Relaxed crystal structures

Sr2Ir2CuSi3 (Amm2), relaxed in r2SCAN:
{"group": "Amm2", "cell": {"a": 4.158, "b": 4.247, "c": 17.132}, "sites": [["Sr", "2a", 0, 0, 0], ["Sr", "2b", 0.5, 0, 0.2019], ["Ir", "2a", 0, 0, 0.3509], ["Ir", "2b", 0.5, 0, 0.8514], ["Cu", "2a", 0, 0, 0.6355], ["Si", "2a", 0, 0, 0.7802], ["Si", "2b", 0.5, 0, 0.4222], ["Si", "2b", 0.5, 0, 0.567]]}

SrNi5Si3 (Cmcm), relaxed in r2SCAN:
{"group": "Cmcm", "cell": {"a": 3.619, "b": 12.052, "c": 11.575}, "sites": [["Sr", "4c", 0, 0.5499, 0.25], ["Ni", "4a", 0, 0, 0], ["Ni", "8f", 0, 0.8352, 0.1419], ["Ni", "8f", 0, 0.199, 0.0676], ["Si", "4c", 0, 0.278, 0.25], ["Si", "8f", 0, 0.3839, 0.0187]]}

SrRh5Si3 (Cmcm), relaxed in r2SCAN:
{"group": "Cmcm", "cell": {"a": 3.67, "b": 13.108, "c": 12.406}, "sites": [["Sr", "4c", 0, 0.5481, 0.25], ["Rh", "4a", 0, 0, 0], ["Rh", "8f", 0, 0.8473, 0.1449], ["Rh", "8f", 0, 0.1983, 0.0759], ["Si", "4c", 0, 0.274, 0.25], ["Si", "8f", 0, 0.3792, 0.0098]]}

SrCo5Si3 (Cmcm), no spin, relaxed in r2SCAN:
{"group": "Cmcm", "cell": {"a": 3.63, "b": 11.854, "c": 11.482}, "sites": [["Sr", "4c", 0, 0.5501, 0.25], ["Co", "4a", 0, 0, 0], ["Co", "8f", 0, 0.8327, 0.1404], ["Co", "8f", 0, 0.2021, 0.066], ["Si", "4c", 0, 0.2814, 0.25], ["Si", "8f", 0, 0.3872, 0.0147]]}

SrNi3Cu2Si3 (Cmcm), relaxed in r2SCAN:
{"group": "Cmcm", "cell": {"a": 3.69, "b": 12.048, "c": 11.671}, "sites": [["Sr", "4c", 0, 0.5591, 0.25], ["Ni", "4a", 0, 0, 0], ["Ni", "8f", 0, 0.8392, 0.1426], ["Cu", "8f", 0, 0.1985, 0.0667], ["Si", "4c", 0, 0.2898, 0.25], ["Si", "8f", 0, 0.3939, 0.0301]]}

SrNi4CuSi3 (Cmcm), no spin, relaxed in r2SCAN:
{"group": "Cmcm", "cell": {"a": 3.688, "b": 12.066, "c": 11.56}, "sites": [["Sr", "4c", 0, 0.5492, 0.25], ["Cu", "4a", 0, 0, 0], ["Ni", "8f", 0, 0.8301, 0.1419], ["Ni", "8f", 0, 0.1959, 0.0686], ["Si", "4c", 0, 0.2774, 0.25], ["Si", "8f", 0, 0.3774, 0.019]]}

SrNi5GeSi2 (Cmcm), no spin, relaxed in r2SCAN:
{"group": "Cmcm", "cell": {"a": 3.628, "b": 12.113, "c": 11.767}, "sites": [["Sr", "4c", 0, 0.5469, 0.25], ["Ni", "4a", 0, 0, 0], ["Ni", "8f", 0, 0.8388, 0.1396], ["Ni", "8f", 0, 0.1989, 0.064], ["Ge", "4c", 0, 0.2728, 0.25], ["Si", "8f", 0, 0.3847, 0.0179]]}

SrNi4Si4 (I4/m), relaxed in r2SCAN:
{"group": "I4/m", "cell": {"a": 7.921, "c": 4.263}, "sites": [["Sr", "2b", 0, 0, 0.5], ["Ni", "8h", 0.1714, 0.3106, 0], ["Si", "8h", 0.3806, 0.1092, 0]]}

NiSi (I4/mcm), no spin, relaxed in r2SCAN:
{"group": "I4/mcm", "cell": {"a": 7.741, "c": 4.274}, "sites": [["Ni", "8h", 0.1804, 0.6804, 0], ["Si", "8h", 0.387, 0.887, 0]]}

SrNi2Si4 (I4/mmm), relaxed in r2SCAN:
{"group": "I4/mmm", "cell": {"a": 6.845, "c": 5.543}, "sites": [["Sr", "2a", 0, 0, 0], ["Ni", "4d", 0, 0.5, 0.25], ["Si", "8j", 0.2532, 0.5, 0]]}

SrNi3Pd2Si3 (Cmcm), no spin, relaxed in r2SCAN:
{"group": "Cmcm", "cell": {"a": 3.652, "b": 12.569, "c": 11.931}, "sites": [["Sr", "4c", 0, 0.558, 0.25], ["Ni", "4a", 0, 0, 0], ["Ni", "8f", 0, 0.8522, 0.1455], ["Pd", "8f", 0, 0.1974, 0.0746], ["Si", "4c", 0, 0.2954, 0.25], ["Si", "8f", 0, 0.3937, 0.0289]]}

SrNi4PtSi3 (Cmcm), relaxed in r2SCAN:
{"group": "Cmcm", "cell": {"a": 3.667, "b": 12.584, "c": 11.56}, "sites": [["Sr", "4c", 0, 0.5455, 0.25], ["Pt", "4a", 0, 0, 0], ["Ni", "8f", 0, 0.8283, 0.1426], ["Ni", "8f", 0, 0.1998, 0.0696], ["Si", "4c", 0, 0.2763, 0.25], ["Si", "8f", 0, 0.3728, 0.0197]]}
